Relaxed crystal structures

Hf2Re5Al3 (R-3m), relaxed in r2SCAN:
{"group": "R-3m", "cell": {"a": 4.431, "c": 27.326}, "sites": [["Al", "3a", 0, 0, 0], ["Al", "6c", 0, 0, 0.2034], ["Hf", "6c", 0, 0, 0.4014], ["Re", "6c", 0, 0, 0.1065], ["Re", "6c", 0, 0, 0.3015], ["Re", "3b", 0, 0, 0.5]]}

Hf2Os5Al3 (R-3m), no spin, relaxed in r2SCAN:
{"group": "R-3m", "cell": {"a": 4.402, "c": 26.875}, "sites": [["Al", "3a", 0, 0, 0], ["Al", "6c", 0, 0, 0.2013], ["Hf", "6c", 0, 0, 0.4012], ["Os", "6c", 0, 0, 0.1044], ["Os", "6c", 0, 0, 0.3003], ["Os", "3b", 0, 0, 0.5]]}

Hf5Ni7Cu5Al3 (R3m), relaxed in PBEsol:
{"group": "R3m", "cell": {"a": 4.24, "c": 52.503}, "sites": [["Hf", "3a", 0, 0, 0], ["Ni", "3a", 0, 0, 0.0484], ["Cu", "3a", 0, 0, 0.0996], ["Ni", "3a", 0, 0, 0.1506], ["Hf", "3a", 0, 0, 0.2002], ["Ni", "3a", 0, 0, 0.2505], ["Al", "3a", 0, 0, 0.2991], ["Ni", "3a", 0, 0, 0.3512], ["Hf", "3a", 0, 0, 0.4009], ["Ni", "3a", 0, 0, 0.4509], ["Al", "3a", 0, 0, 0.4994], ["Cu", "3a", 0, 0, 0.5488], ["Hf", "3a", 0, 0, 0.5978], ["Cu", "3a", 0, 0, 0.648], ["Al", "3a", 0, 0, 0.6999], ["Cu", "3a", 0, 0, 0.75], ["Hf", "3a", 0, 0, 0.7992], ["Ni", "3a", 0, 0, 0.8481], ["Cu", "3a", 0, 0, 0.8991], ["Ni", "3a", 0, 0, 0.9496]]}

HfPdAuAl (F-43m), no spin, relaxed in r2SCAN:
{"group": "F-43m", "cell": {"a": 6.479}, "sites": [["Hf", "4a", 0, 0, 0], ["Al", "4b", 0.5, 0.5, 0.5], ["Pd", "4c", 0.25, 0.25, 0.25], ["Au", "4d", 0.75, 0.75, 0.75]]}

HfPdAuAl (P42/mmc), no spin, relaxed in r2SCAN:
{"group": "P4_2/mmc", "cell": {"a": 4.568, "c": 6.523}, "sites": [["Hf", "2c", 0, 0.5, 0], ["Al", "2d", 0, 0.5, 0.5], ["Pd", "2e", 0, 0, 0.25], ["Au", "2f", 0.5, 0.5, 0.25]]}

Hf10Rh4Zn (I4/mmm), relaxed in r2SCAN:
{"group": "I4/mmm", "cell": {"a": 3.248, "c": 53.366}, "sites": [["Zn", "2a", 0, 0, 0], ["Hf", "4e", 0, 0, 0.4671], ["Hf", "4e", 0, 0, 0.0708], ["Rh", "4e", 0, 0, 0.3985], ["Hf", "4e", 0, 0, 0.1323], ["Hf", "4e", 0, 0, 0.3303], ["Rh", "4e", 0, 0, 0.2005], ["Hf", "4e", 0, 0, 0.2687]]}

Hf4Pd (I4/mmm), relaxed in PBEsol:
{"group": "I4/mmm", "cell": {"a": 3.199, "c": 19.484}, "sites": [["Pd", "2a", 0, 0, 0], ["Hf", "4e", 0, 0, 0.4113], ["Hf", "4e", 0, 0, 0.1941]]}

Hf2Ti2Pd (I4/mmm), relaxed in r2SCAN:
{"group": "I4/mmm", "cell": {"a": 3.332, "c": 16.708}, "sites": [["Pd", "2a", 0, 0, 0], ["Hf", "4e", 0, 0, 0.4011], ["Ti", "4e", 0, 0, 0.2035]]}

Hf2Ti2Pd (I4/mmm), no spin, relaxed in r2SCAN:
{"group": "I4/mmm", "cell": {"a": 3.29, "c": 16.998}, "sites": [["Pd", "2a", 0, 0, 0], ["Hf", "4e", 0, 0, 0.4013], ["Ti", "4e", 0, 0, 0.2028]]}

Hf2Pd (I4/mmm), no spin, relaxed in r2SCAN:
{"group": "I4/mmm", "cell": {"a": 3.268, "c": 10.824}, "sites": [["Pd", "2a", 0, 0, 0], ["Hf", "4e", 0, 0, 0.3419]]}

Hf17Pd6Cu2 (I4/mmm), relaxed in PBEsol:
{"group": "I4/mmm", "cell": {"a": 3.217, "c": 90.624}, "sites": [["Hf", "2a", 0, 0, 0], ["Hf", "4e", 0, 0, 0.4776], ["Pd", "4e", 0, 0, 0.0413], ["Hf", "4e", 0, 0, 0.4398], ["Hf", "4e", 0, 0, 0.0822], ["Pd", "4e", 0, 0, 0.3988], ["Hf", "4e", 0, 0, 0.1201], ["Hf", "4e", 0, 0, 0.3578], ["Cu", "4e", 0, 0, 0.1606], ["Hf", "4e", 0, 0, 0.321], ["Hf", "4e", 0, 0, 0.2011], ["Pd", "4e", 0, 0, 0.28], ["Hf", "4e", 0, 0, 0.239]]}

Hf5Ti12Pd6Cu2 (I4/mmm), relaxed in PBEsol:
{"group": "I4/mmm", "cell": {"a": 3.082, "c": 86.409}, "sites": [["Hf", "2a", 0, 0, 0], ["Hf", "4e", 0, 0, 0.4747], ["Pd", "4e", 0, 0, 0.0469], ["Hf", "4e", 0, 0, 0.4319], ["Ti", "4e", 0, 0, 0.0903], ["Pd", "4e", 0, 0, 0.3911], ["Ti", "4e", 0, 0, 0.1276], ["Ti", "4e", 0, 0, 0.3527], ["Cu", "4e", 0, 0, 0.1653], ["Ti", "4e", 0, 0, 0.3168], ["Ti", "4e", 0, 0, 0.2029], ["Pd", "4e", 0, 0, 0.2784], ["Ti", "4e", 0, 0, 0.2402]]}

Hf2Ti2Pd (I4/mmm), no spin, relaxed in r2SCAN:
{"group": "I4/mmm", "cell": {"a": 3.408, "c": 15.824}, "sites": [["Pd", "2a", 0, 0, 0], ["Hf", "4e", 0, 0, 0.3981], ["Ti", "4e", 0, 0, 0.2128]]}

HfZr3Pd (I4mm), relaxed in r2SCAN:
{"group": "I4mm", "cell": {"a": 3.28, "c": 19.644}, "sites": [["Pd", "2a", 0, 0, 0], ["Hf", "2a", 0, 0, 0.583], ["Zr", "2a", 0, 0, 0.1886], ["Zr", "2a", 0, 0, 0.802], ["Zr", "2a", 0, 0, 0.4092]]}

Hf3TaRh (I4mm), relaxed in PBEsol:
{"group": "I4mm", "cell": {"a": 3.248, "c": 17.7}, "sites": [["Rh", "2a", 0, 0, 0], ["Hf", "2a", 0, 0, 0.5917], ["Ta", "2a", 0, 0, 0.194], ["Hf", "2a", 0, 0, 0.7978], ["Hf", "2a", 0, 0, 0.4104]]}

Hf3TaRh (I4mm), relaxed in r2SCAN:
{"group": "I4mm", "cell": {"a": 3.255, "c": 18.135}, "sites": [["Hf", "2a", 0, 0, 0], ["Hf", "2a", 0, 0, 0.1789], ["Hf", "2a", 0, 0, 0.3871], ["Ta", "2a", 0, 0, 0.7814], ["Rh", "2a", 0, 0, 0.5888]]}

Hf13Pd5Ag2 (P4/mmm), relaxed in r2SCAN:
{"group": "P4/mmm", "cell": {"a": 3.259, "c": 36.712}, "sites": [["Hf", "1a", 0, 0, 0], ["Ag", "2h", 0.5, 0.5, 0.0513], ["Hf", "2g", 0, 0, 0.1029], ["Hf", "2h", 0.5, 0.5, 0.1574], ["Pd", "2g", 0, 0, 0.2041], ["Hf", "2h", 0.5, 0.5, 0.251], ["Hf", "2g", 0, 0, 0.3053], ["Pd", "2h", 0.5, 0.5, 0.3521], ["Hf", "2g", 0, 0, 0.3989], ["Hf", "2h", 0.5, 0.5, 0.4533], ["Pd", "1b", 0, 0, 0.5]]}
